Relaxed crystal structures

ZrRh (Pnma), relaxed in r2SCAN:
{"group": "Pnma", "cell": {"a": 6.148, "b": 4.474, "c": 5.261}, "sites": [["Zr", "4c", 0.1763, 0.25, 0.141], ["Rh", "4c", 0.0466, 0.25, 0.6701]]}

TiRh (Pm-3m), relaxed in r2SCAN:
{"group": "Pm-3m", "cell": {"a": 3.09}, "sites": [["Ti", "1a", 0, 0, 0], ["Rh", "1b", 0.5, 0.5, 0.5]]}

NbMo2Rh (P42/mmc), relaxed in r2SCAN:
{"group": "P4_2/mmc", "cell": {"a": 5.004, "c": 5.044}, "sites": [["Nb", "2e", 0, 0, 0.25], ["Rh", "2c", 0, 0.5, 0], ["Mo", "4k", 0.2497, 0.5, 0.5]]}

NaCaRh4 (F-43m), relaxed in r2SCAN:
{"group": "F-43m", "cell": {"a": 7.436}, "sites": [["Na", "4a", 0, 0, 0], ["Ca", "4c", 0.25, 0.25, 0.25], ["Rh", "16e", 0.6251, 0.6251, 0.6251]]}

CaLaRu2Rh2 (Imm2), relaxed in r2SCAN:
{"group": "Imm2", "cell": {"a": 5.527, "b": 4.9, "c": 8.132}, "sites": [["Ca", "2a", 0, 0, 0], ["La", "2b", 0, 0.5, 0.7432], ["Rh", "4c", 0.2533, 0, 0.621], ["Ru", "4d", 0, 0.2483, 0.3713]]}

ZrTiRh4Sn2 (P4/mmm), relaxed in r2SCAN:
{"group": "P4/mmm", "cell": {"a": 4.198, "c": 7.361}, "sites": [["Ti", "1a", 0, 0, 0], ["Zr", "1d", 0.5, 0.5, 0.5], ["Sn", "1c", 0.5, 0.5, 0], ["Sn", "1b", 0, 0, 0.5], ["Rh", "4i", 0, 0.5, 0.2396]]}

TiRh (Cmmm), relaxed in r2SCAN:
{"group": "Cmmm", "cell": {"a": 6.826, "b": 11.694, "c": 2.955}, "sites": [["Ti", "2a", 0, 0, 0], ["Ti", "2b", 0.5, 0, 0], ["Ti", "4i", 0, 0.2315, 0], ["Rh", "8q", 0.2241, 0.373, 0.5]]}

ZrTi3Rh4 (Cmmm), relaxed in r2SCAN:
{"group": "Cmmm", "cell": {"a": 6.91, "b": 11.996, "c": 2.968}, "sites": [["Zr", "2a", 0, 0, 0], ["Ti", "2b", 0.5, 0, 0], ["Ti", "4i", 0, 0.238, 0], ["Rh", "8q", 0.2181, 0.3706, 0.5]]}
